Relaxed structures: WC on BAs(001)

The contact is strained to fit the semiconductor's face, in one or more orientations, and the learned potential PET-MAD chose the terminations. DFT then relaxed each cell, with the semiconductor's middle held.

A periodic cell with two interfaces (As54B48C40W50), relaxed in r2SCAN:
192
Lattice="3.3845 6.769 0 -6.769 6.769 0 -2.3902 0.9953 34.9742" pbc="T T T"
As 0 1.692 0.598
As -3.385 5.077 0.598
As 0 5.077 0.598
As -3.385 8.461 0.598
As 0 8.461 0.598
As -3.385 11.846 0.598
B -1.692 1.692 1.795
B -5.077 5.077 1.795
B -1.692 5.077 1.795
B 1.692 5.077 1.795
B -5.077 8.461 1.795
B -1.692 8.461 1.795
As -1.692 3.385 2.991
As -5.077 6.769 2.991
As -1.692 6.769 2.991
As 1.692 6.769 2.991
As -5.077 10.153 2.991
As -1.692 10.153 2.991
B -3.379 3.385 4.189
B -0.005 3.384 4.188
B -6.763 6.77 4.189
B -3.389 6.768 4.188
B 0.002 6.769 4.18
B -3.382 10.154 4.18
As 0.004 1.693 5.389
As -3.38 5.077 5.389
As 0.006 5.082 5.376
As -3.379 8.466 5.376
As 0.002 8.456 5.378
As -3.382 11.841 5.378
B -1.699 1.668 6.58
B -5.083 5.053 6.58
B -1.673 5.103 6.578
B 1.696 5.074 6.572
B -5.058 8.488 6.578
B -1.688 8.459 6.571
As -1.685 3.39 7.716
As -5.069 6.774 7.716
As 1.686 6.729 7.796
As -1.673 6.806 7.806
As -1.698 10.114 7.796
As -5.057 10.19 7.806
B -3.358 3.391 8.91
B -0.02 3.369 8.928
B -6.743 6.776 8.91
B -3.404 6.753 8.928
B 0.016 6.774 9.074
B -3.369 10.158 9.074
As -0.005 1.677 10.097
As -3.389 5.061 10.097
As -0.232 5.011 10.203
As -3.617 8.396 10.203
As 0.277 8.551 10.188
As -3.107 11.935 10.188
W -1.387 1.985 12.314
W -2.037 4.782 12.292
W -4.772 5.369 12.314
W -5.421 8.166 12.292
W 0.693 4.078 12.39
W -0.015 6.783 12.374
W -2.692 7.462 12.39
W -0.704 9.443 12.393
W -3.4 10.167 12.374
W -4.088 12.828 12.393
C -2.513 3.175 13.721
C -3.194 5.871 13.737
C -5.898 6.56 13.721
C -6.579 9.256 13.737
C -0.479 5.201 13.751
C 1.543 7.244 13.756
C -1.146 7.914 13.78
C -3.863 8.585 13.751
C -1.841 10.628 13.756
C -4.53 11.299 13.78
W -1.376 2.037 15.202
W 0.658 4.059 15.216
W -2.052 4.74 15.2
W -4.76 5.422 15.202
W -0.016 6.771 15.219
W -2.726 7.443 15.216
W -5.436 8.124 15.2
W -0.693 9.485 15.218
W -3.401 10.155 15.219
W -4.078 12.87 15.218
C -2.507 3.172 16.638
C -0.48 5.2 16.642
C -3.184 5.878 16.637
C -5.892 6.556 16.638
C 1.554 7.236 16.643
C -1.155 7.909 16.644
C -3.865 8.585 16.642
C -6.569 9.262 16.637
C -1.831 10.621 16.643
C -4.54 11.293 16.644
W -1.371 2.034 18.081
W -2.05 4.741 18.082
W -4.756 5.419 18.081
W -0.019 6.77 18.082
W -2.727 7.448 18.085
W -5.434 8.126 18.082
W -0.694 9.48 18.083
W -3.403 10.155 18.082
W -6.111 10.833 18.085
W -4.078 12.864 18.083
C -2.507 3.174 19.525
C -0.478 5.201 19.527
C -3.183 5.878 19.529
C -5.891 6.559 19.525
C 1.555 7.234 19.521
C -1.158 7.909 19.523
C -3.862 8.585 19.527
C -6.568 9.263 19.529
C -1.83 10.619 19.521
C -4.543 11.294 19.523
W -0.023 6.771 20.947
W -0.693 9.479 20.947
W -3.407 10.156 20.947
W -4.078 12.864 20.947
W -1.366 2.035 20.951
W -2.046 4.744 20.967
W -4.751 5.42 20.951
W -2.728 7.454 20.964
W -5.431 8.129 20.967
W -6.112 10.838 20.964
C -2.513 3.173 22.417
C -0.482 5.206 22.443
C -3.179 5.887 22.43
C -5.897 6.558 22.417
C 1.549 7.223 22.385
C -1.166 7.914 22.413
C -3.866 8.59 22.443
C -6.564 9.272 22.43
C -1.835 10.608 22.385
C -4.55 11.299 22.413
W -1.384 1.999 23.774
W -4.768 5.384 23.774
W 0.025 6.782 23.776
W -2.678 7.463 23.849
W -0.706 9.477 23.792
W -3.359 10.166 23.776
W -6.062 10.848 23.849
W -4.091 12.862 23.792
W -2.084 4.732 23.878
W -5.468 8.116 23.878
As -2.325 2.927 25.964
As -5.71 6.312 25.964
As -2.482 9.175 25.985
As -5.866 12.559 25.985
As -2.38 6.085 26.078
As -5.765 9.469 26.078
B -0.704 9.441 27.094
B -4.089 12.825 27.094
B -4.072 6.09 27.241
B -7.457 9.475 27.241
B -0.707 6.046 27.261
B -4.091 9.43 27.261
As -4.12 4.359 28.363
As -7.504 7.744 28.363
As -0.658 7.771 28.374
As -4.043 11.156 28.374
As -0.707 4.372 28.453
As -4.092 7.757 28.453
B -2.417 4.36 29.593
B -5.801 7.745 29.593
B -2.37 7.773 29.589
B 0.996 7.76 29.597
B -2.388 11.145 29.597
B -5.754 11.157 29.589
As -2.395 2.681 30.793
As -5.779 6.065 30.793
As -2.391 6.068 30.781
As -5.776 9.453 30.781
As -2.386 9.455 30.791
As -5.771 12.84 30.791
B -4.082 6.072 31.983
B -0.698 6.072 31.983
B -7.467 9.457 31.983
B -4.082 9.457 31.983
B -0.698 9.457 31.983
B -4.082 12.841 31.983
As -4.082 4.38 33.179
As -0.698 4.38 33.179
As -7.467 7.764 33.179
As -4.082 7.764 33.179
As -0.698 7.764 33.179
As -4.082 11.149 33.179
B -2.39 4.38 34.376
B -5.775 7.764 34.376
B -2.39 7.764 34.376
B 0.994 7.764 34.376
B -5.775 11.149 34.376
B -2.39 11.149 34.376

A periodic cell with two interfaces (As54B56C44W45), relaxed in r2SCAN:
199
Lattice="3.3845 6.769 0 -6.769 6.769 0 0.7839 2.2498 35.6337" pbc="T T T"
As 0 1.692 0.598
As -3.385 5.077 0.598
As 0 5.077 0.598
As -3.385 8.461 0.598
As 0 8.461 0.598
As -3.385 11.846 0.598
B -1.692 5.077 1.795
B 1.692 5.077 1.795
B -5.077 8.461 1.795
B -1.692 8.461 1.795
B 1.692 8.461 1.795
B -1.692 11.846 1.795
As -1.692 3.385 2.991
As -5.077 6.769 2.991
As -1.692 6.769 2.991
As 1.692 6.769 2.991
As -5.077 10.153 2.991
As -1.692 10.153 2.991
B -0.007 3.387 4.187
B -3.395 6.771 4.18
B 0.006 6.764 4.189
B 0.002 10.146 4.184
B -3.386 10.16 4.179
B -3.387 13.543 4.196
As -0.011 1.706 5.394
As -3.387 5.073 5.367
As -0.005 5.071 5.388
As -3.394 8.473 5.367
As 0.004 8.452 5.387
As -3.4 11.843 5.388
B -1.706 8.423 6.549
B -1.704 5.083 6.567
B 1.674 5.077 6.604
B -5.08 8.516 6.57
B 1.687 8.461 6.612
B -1.694 11.831 6.55
As -5.066 6.799 7.674
As -1.693 10.092 7.723
As -1.714 3.422 7.778
As -1.702 6.75 7.787
As 1.666 6.751 7.816
As -5.097 10.194 7.866
B -3.425 6.745 8.92
B -0.021 10.123 8.928
B -3.333 13.534 8.871
B -3.331 10.156 9.007
B -0.097 3.443 9.056
B -0.05 6.763 9.064
As -3.779 5.026 10.044
As -2.846 11.897 10.047
As -0.067 1.653 10.06
As -3.443 8.393 10.148
As -0.011 8.487 10.236
As -0.061 5.157 10.405
B -5.227 8.672 11.139
B 1.772 7.955 11.266
B -2.306 8.198 11.931
B -1.495 5.372 11.964
B -2.61 12.298 12.093
C -2.434 6.646 12.527
C -1.861 4.005 12.704
W -3.777 4.885 12.705
W 0.947 6.176 12.707
W 0.218 8.93 12.73
W -5.103 10.226 12.727
W -4.475 7.482 12.792
C 2.059 7.978 12.768
C -3.211 9.249 12.828
C -3.953 12.019 12.791
W -0.764 2.815 14.134
C -0.158 7.317 14.15
C 0.497 4.596 14.167
W -1.42 5.524 14.218
W 3.297 6.867 14.151
W -2.08 8.217 14.239
C -5.581 8.673 14.175
C -0.826 10.059 14.186
W -2.775 10.918 14.179
C -1.519 12.724 14.241
C 2.199 7.998 15.642
C -1.851 3.929 15.661
W 0.943 6.194 15.655
C -2.54 6.645 15.678
W -4.471 7.545 15.682
W 0.274 8.904 15.667
C -3.212 9.355 15.679
W -5.149 10.248 15.655
W -0.401 11.605 15.688
C -3.897 12.058 15.655
W -0.744 2.806 17.131
C 0.513 4.612 17.133
W -1.414 5.514 17.145
C -0.16 7.321 17.138
C -5.583 8.675 17.138
W -2.775 10.933 17.14
C -1.523 12.739 17.147
W -3.456 13.636 17.13
W -2.092 8.222 17.151
C -0.842 10.03 17.15
C -1.857 3.936 18.617
W 0.949 6.194 18.613
C -2.531 6.646 18.618
W -4.463 7.546 18.61
C 2.201 7.996 18.608
W 0.274 8.899 18.618
C -3.211 9.353 18.617
W -5.143 10.256 18.604
W -0.401 11.606 18.613
C -3.892 12.062 18.608
W -0.749 2.81 20.088
C 0.505 4.617 20.084
W -1.42 5.514 20.093
C -0.165 7.323 20.096
W -2.094 8.222 20.098
C -5.582 8.678 20.07
C -0.842 10.027 20.093
W -2.774 10.928 20.086
C -1.519 12.736 20.076
W -3.455 13.638 20.084
W -4.459 7.546 21.527
W -5.15 10.253 21.525
W -0.402 11.605 21.548
C -3.9 12.057 21.549
C -1.864 3.94 21.581
W 0.936 6.189 21.568
C -2.508 6.641 21.586
C 2.192 8.008 21.561
W 0.263 8.896 21.564
C -3.207 9.35 21.566
C -5.602 8.671 22.928
W -0.784 2.808 23.031
C -0.842 10.02 23.046
W -2.795 10.923 23.018
C -1.531 12.726 22.967
W -3.478 13.634 23.012
C 0.476 4.628 23.076
W -1.433 5.542 23.074
C -0.149 7.318 23.111
W -2.103 8.214 23.091
W -4.522 7.487 24.391
C -3.346 9.27 24.414
W -5.185 10.19 24.395
W 1.006 6.183 24.513
C 2.23 8.063 24.485
W 0.248 8.918 24.536
W -0.426 11.546 24.479
C -3.856 12.049 24.503
C -2.58 6.483 24.612
B 3.618 8.435 25.038
B -2.526 12.231 25.37
B -2.203 9.156 25.503
As -2.493 7.38 26.534
As 0.763 4.232 26.632
As 0.664 10.61 26.631
As 0.716 7.409 26.731
As -2.647 13.963 26.703
As -2.513 10.724 26.794
B -0.957 3.965 27.761
B -4.266 7.309 27.777
B -4.305 10.769 27.841
B -0.923 7.276 27.904
B 2.431 7.333 27.883
B -0.883 10.688 27.975
As -4.307 9.027 29.002
As 2.484 9.046 29.02
As -0.944 5.604 29.065
As 2.46 5.649 29.083
As -0.941 8.991 29.104
As -0.883 12.415 29.073
B 0.781 2.25 30.228
B 0.787 9.006 30.247
B -2.606 5.638 30.279
B 0.765 5.619 30.258
B -2.633 9.016 30.259
B -2.597 12.426 30.253
As 0.785 3.933 31.446
As 0.786 7.32 31.448
As -2.606 10.718 31.443
As -2.602 14.106 31.446
As -2.609 7.329 31.46
As 0.779 10.705 31.451
B -0.908 3.942 32.642
B -4.293 7.327 32.642
B -0.908 7.327 32.642
B 2.476 7.327 32.642
B -4.293 10.711 32.642
B -0.908 10.711 32.642
As -0.908 5.634 33.839
As 2.476 5.634 33.839
As -4.293 9.019 33.839
As -0.908 9.019 33.839
As 2.476 9.019 33.839
As -0.908 12.403 33.839
B 0.784 2.25 35.035
B -2.601 5.634 35.035
B 0.784 5.634 35.035
B -2.601 9.019 35.035
B 0.784 9.019 35.035
B -2.601 12.403 35.035
